Relaxed surfaces of PdAu (I41/amd)

Miller indices refer to the conventional cell with roughly a = 4.0 Å, c = 8.0 Å. A slab's termination, or an adsorbate's site, needn't be the most stable one. Unless it was free, the lattice is the bulk crystal's, which may come from another functional.

A (112) slab (8 Au and 8 Pd atoms), relaxed in r2SCAN:
16
Lattice="4.929 0 0 0 5.6647 0 0 0 21.2341" pbc="T T F"
Au 4.926 2.825 7.097
Au 2.461 4.255 7.097
Pd 2.469 1.417 7.174
Pd 0.004 5.664 7.174
Au 0.83 1.42 9.466
Pd 3.307 2.836 9.45
Pd 0.843 4.245 9.45
Au 3.295 5.661 9.466
Pd 1.668 0.004 11.784
Pd 4.133 1.412 11.784
Au 1.681 2.829 11.768
Au 4.145 4.252 11.768
Au 2.514 1.423 14.137
Pd 0.042 2.831 14.06
Pd 2.507 4.249 14.06
Au 0.05 5.658 14.137

A (112) slab with H added as an adsorbate (16 Au, 1 H and 16 Pd atoms), relaxed in r2SCAN with the first 16 atoms held:
33
Lattice="4.929 5.6647 0 -4.929 5.6647 0 0 0 21.2341" pbc="T T F"
Au -0.003 2.825 5.847
Au -2.468 4.255 5.847
Au 2.461 4.255 5.847
Au -0.003 8.49 5.847
Pd -4.925 5.664 5.924
Pd 0.004 5.664 5.924
Pd -2.46 7.082 5.924
Pd 2.469 7.082 5.924
Au 0.83 1.42 8.216
Pd -1.622 2.836 8.2
Pd 0.843 4.245 8.2
Au -1.634 5.661 8.216
Au 3.295 5.661 8.216
Au 0.83 7.085 8.216
Pd -1.622 8.501 8.2
Pd 0.843 9.909 8.2
Pd -0.791 1.411 10.537
Au 1.682 2.827 10.517
Au -0.78 4.247 10.519
Pd -3.257 5.665 10.533
Pd 1.673 5.669 10.54
Pd -0.793 7.074 10.529
Au 1.684 8.493 10.517
Au -0.782 9.914 10.51
Pd 0.074 2.815 12.838
Pd 2.516 4.246 12.803
Pd -2.424 4.257 12.828
Pd 0.029 8.484 12.799
Au -4.864 5.638 12.88
Au 0.059 5.657 12.888
Au 2.501 7.04 12.908
Au -2.404 7.079 12.881
H -1.53 2.934 13.567

A (112) slab with H added as an adsorbate (16 Au, 1 H and 16 Pd atoms), relaxed in r2SCAN with the first 16 atoms held:
33
Lattice="4.929 5.6647 0 -4.929 5.6647 0 0 0 21.2341" pbc="T T F"
Au -0.003 2.825 5.847
Au -2.468 4.255 5.847
Au 2.461 4.255 5.847
Au -0.003 8.49 5.847
Pd -4.925 5.664 5.924
Pd 0.004 5.664 5.924
Pd -2.46 7.082 5.924
Pd 2.469 7.082 5.924
Au 0.83 1.42 8.216
Pd -1.622 2.836 8.2
Pd 0.843 4.245 8.2
Au -1.634 5.661 8.216
Au 3.295 5.661 8.216
Au 0.83 7.085 8.216
Pd -1.622 8.501 8.2
Pd 0.843 9.909 8.2
Pd -0.791 1.413 10.537
Au 1.68 2.833 10.515
Au -0.783 4.248 10.519
Pd -3.26 5.668 10.532
Pd 1.666 5.671 10.538
Pd -0.79 7.076 10.536
Au 1.684 8.498 10.514
Au -0.781 9.916 10.51
Pd -2.419 4.263 12.844
Pd 2.537 4.251 12.801
Pd 0.055 8.487 12.8
Pd 0.061 2.824 12.854
Au -4.869 5.657 12.882
Au 0.074 5.684 12.925
Au -2.413 7.099 12.873
Au 2.518 7.077 12.877
H -0.871 4.059 13.639

A (112) slab with O2H added as an adsorbate (16 Au, 1 H, 2 O and 16 Pd atoms), relaxed in r2SCAN with the first 16 atoms held:
35
Lattice="4.929 5.6647 0 -4.929 5.6647 0 0 0 21.2341" pbc="T T F"
Au -0.003 2.825 5.847
Au -2.468 4.255 5.847
Au 2.461 4.255 5.847
Au -0.003 8.49 5.847
Pd -4.925 5.664 5.924
Pd 0.004 5.664 5.924
Pd -2.46 7.082 5.924
Pd 2.469 7.082 5.924
Au 0.83 1.42 8.216
Pd -1.622 2.836 8.2
Pd 0.843 4.245 8.2
Au -1.634 5.661 8.216
Au 3.295 5.661 8.216
Au 0.83 7.085 8.216
Pd -1.622 8.501 8.2
Pd 0.843 9.909 8.2
Pd -0.792 1.421 10.504
Au 1.677 2.83 10.512
Au -0.809 4.256 10.54
Pd -3.241 5.661 10.545
Pd 1.653 5.658 10.516
Au 1.677 8.498 10.503
Au -0.783 9.916 10.522
Pd -0.784 7.099 10.562
Pd 0.035 2.84 12.806
Pd 2.491 4.244 12.799
Au -4.887 5.707 12.837
Au 2.522 7.035 12.824
Pd -2.465 4.221 12.897
Au 0.038 5.649 12.895
Au -2.413 7.101 12.883
Pd 0.057 8.492 12.852
O -2.918 3.994 14.829
O 0.778 8.924 14.957
H 1.098 8.043 15.22

A (112) slab with O2H added as an adsorbate (16 Au, 1 H, 2 O and 16 Pd atoms), relaxed in r2SCAN with the first 16 atoms held:
35
Lattice="4.929 5.6647 0 -4.929 5.6647 0 0 0 21.2341" pbc="T T F"
Au -0.003 2.825 5.847
Au -2.468 4.255 5.847
Au 2.461 4.255 5.847
Au -0.003 8.49 5.847
Pd -4.925 5.664 5.924
Pd 0.004 5.664 5.924
Pd -2.46 7.082 5.924
Pd 2.469 7.082 5.924
Au 0.83 1.42 8.216
Pd -1.622 2.836 8.2
Pd 0.843 4.245 8.2
Au -1.634 5.661 8.216
Au 3.295 5.661 8.216
Au 0.83 7.085 8.216
Pd -1.622 8.501 8.2
Pd 0.843 9.909 8.2
Au 1.676 2.833 10.52
Au -0.774 4.248 10.518
Pd -3.261 5.666 10.524
Pd 1.677 5.668 10.528
Pd -0.794 7.078 10.518
Au 1.685 8.491 10.51
Au -0.785 9.917 10.51
Pd -0.778 1.435 10.566
Pd -2.42 4.241 12.784
Pd 2.509 4.235 12.809
Pd 0.049 8.492 12.797
Pd 0.041 2.814 12.895
Au -4.879 5.627 12.877
Au 0.052 5.685 12.855
Au -2.408 7.064 12.857
Au 2.515 7.071 12.877
O 0.315 2.993 14.842
O -0.121 4.247 15.336
H -1.044 4.068 15.579

A (112) slab with O2H added as an adsorbate (16 Au, 1 H, 2 O and 16 Pd atoms), relaxed in r2SCAN with the first 16 atoms held:
35
Lattice="4.929 5.6647 0 -4.929 5.6647 0 0 0 21.2341" pbc="T T F"
Au -0.003 2.825 5.847
Au -2.468 4.255 5.847
Au 2.461 4.255 5.847
Au -0.003 8.49 5.847
Pd -4.925 5.664 5.924
Pd 0.004 5.664 5.924
Pd -2.46 7.082 5.924
Pd 2.469 7.082 5.924
Au 0.83 1.42 8.216
Pd -1.622 2.836 8.2
Pd 0.843 4.245 8.2
Au -1.634 5.661 8.216
Au 3.295 5.661 8.216
Au 0.83 7.085 8.216
Pd -1.622 8.501 8.2
Pd 0.843 9.909 8.2
Pd -0.772 1.416 10.53
Au 1.658 2.826 10.541
Au -0.787 4.249 10.506
Pd 1.673 5.664 10.502
Pd -0.81 7.095 10.517
Au 1.687 8.497 10.52
Au -0.782 9.923 10.508
Pd -3.243 5.646 10.572
Pd 2.531 4.256 12.802
Au 0.067 5.737 12.825
Au 2.513 7.031 12.817
Pd 0.044 8.524 12.792
Pd 0.048 2.89 12.872
Pd -2.394 4.316 12.853
Au -4.86 5.67 12.886
Au -2.416 7.132 12.899
O -1.175 3.556 14.481
O -1.858 2.469 15.177
H -1.119 2.07 15.66
